Relaxed structures: Ta5Ga6

Hydrostatic pressure was applied to Ta5Ga6. The atoms and the lattice relaxed at each pressure.

Ta5Ga6 (Cmmm), relaxed in N12 (VASP):
{"group": "Cmmm", "cell": {"a": 4.409, "b": 27.963, "c": 2.844}, "sites": [["Ga", "4i", 0, 0.2755, 0], ["Ga", "4j", 0, 0.0911, 0.5], ["Ga", "4j", 0, 0.4566, 0.5], ["Ta", "2a", 0, 0, 0], ["Ta", "4i", 0, 0.3707, 0], ["Ta", "4j", 0, 0.187, 0.5]]}

Ta5Ga6 (Cmmm), at 5 GPa, relaxed in r2SCAN (VASP):
{"group": "Cmmm", "cell": {"a": 4.401, "b": 27.727, "c": 2.832}, "sites": [["Ga", "4i", 0, 0.2758, 0], ["Ga", "4j", 0, 0.0908, 0.5], ["Ga", "4j", 0, 0.4569, 0.5], ["Ta", "2a", 0, 0, 0], ["Ta", "4i", 0, 0.3712, 0], ["Ta", "4j", 0, 0.187, 0.5]]}

Ta5Ga6 (Cmmm), at 5 GPa, relaxed in PBEsol (GPAW):
{"group": "Cmmm", "cell": {"a": 4.389, "b": 27.789, "c": 2.821}, "sites": [["Ga", "4i", 0, 0.2758, 0], ["Ga", "4j", 0, 0.0913, 0.5], ["Ga", "4j", 0, 0.4566, 0.5], ["Ta", "2a", 0, 0, 0], ["Ta", "4i", 0, 0.3707, 0], ["Ta", "4j", 0, 0.187, 0.5]]}

Ta5Ga6 (Cmmm), at 5 GPa, relaxed in N12 (VASP):
{"group": "Cmmm", "cell": {"a": 4.356, "b": 27.715, "c": 2.827}, "sites": [["Ga", "4i", 0, 0.2755, 0], ["Ga", "4j", 0, 0.091, 0.5], ["Ga", "4j", 0, 0.4567, 0.5], ["Ta", "2a", 0, 0, 0], ["Ta", "4i", 0, 0.3708, 0], ["Ta", "4j", 0, 0.1871, 0.5]]}

Ta5Ga6 (Cmmm), at 10 GPa, relaxed in r2SCAN (VASP):
{"group": "Cmmm", "cell": {"a": 4.35, "b": 27.519, "c": 2.816}, "sites": [["Ga", "4i", 0, 0.2757, 0], ["Ga", "4j", 0, 0.0908, 0.5], ["Ga", "4j", 0, 0.4569, 0.5], ["Ta", "2a", 0, 0, 0], ["Ta", "4i", 0, 0.3712, 0], ["Ta", "4j", 0, 0.1871, 0.5]]}

Ta5Ga6 (Cmmm), at 10 GPa, relaxed in PBEsol (GPAW):
{"group": "Cmmm", "cell": {"a": 4.342, "b": 27.576, "c": 2.804}, "sites": [["Ga", "4i", 0, 0.2758, 0], ["Ga", "4j", 0, 0.0912, 0.5], ["Ga", "4j", 0, 0.4567, 0.5], ["Ta", "2a", 0, 0, 0], ["Ta", "4i", 0, 0.3708, 0], ["Ta", "4j", 0, 0.1871, 0.5]]}

Ta5Ga6 (Cmmm), at 10 GPa, relaxed in N12 (VASP):
{"group": "Cmmm", "cell": {"a": 4.31, "b": 27.503, "c": 2.809}, "sites": [["Ga", "4i", 0, 0.2755, 0], ["Ga", "4j", 0, 0.091, 0.5], ["Ga", "4j", 0, 0.4567, 0.5], ["Ta", "2a", 0, 0, 0], ["Ta", "4i", 0, 0.3709, 0], ["Ta", "4j", 0, 0.1871, 0.5]]}

Ta5Ga6 (Cmmm), at 20 GPa, relaxed in r2SCAN (VASP):
{"group": "Cmmm", "cell": {"a": 4.267, "b": 27.144, "c": 2.787}, "sites": [["Ga", "4i", 0, 0.2757, 0], ["Ga", "4j", 0, 0.0907, 0.5], ["Ga", "4j", 0, 0.4569, 0.5], ["Ta", "2a", 0, 0, 0], ["Ta", "4i", 0, 0.3714, 0], ["Ta", "4j", 0, 0.1872, 0.5]]}

Ta5Ga6 (Cmmm), at 20 GPa, relaxed in PBEsol (GPAW):
{"group": "Cmmm", "cell": {"a": 4.264, "b": 27.213, "c": 2.773}, "sites": [["Ga", "4i", 0, 0.2757, 0], ["Ga", "4j", 0, 0.091, 0.5], ["Ga", "4j", 0, 0.4567, 0.5], ["Ta", "2a", 0, 0, 0], ["Ta", "4i", 0, 0.3709, 0], ["Ta", "4j", 0, 0.1871, 0.5]]}

Ta5Ga6 (Cmmm), at 20 GPa, relaxed in N12 (VASP):
{"group": "Cmmm", "cell": {"a": 4.235, "b": 27.137, "c": 2.778}, "sites": [["Ga", "4i", 0, 0.2754, 0], ["Ga", "4j", 0, 0.0908, 0.5], ["Ga", "4j", 0, 0.4567, 0.5], ["Ta", "2a", 0, 0, 0], ["Ta", "4i", 0, 0.371, 0], ["Ta", "4j", 0, 0.1872, 0.5]]}
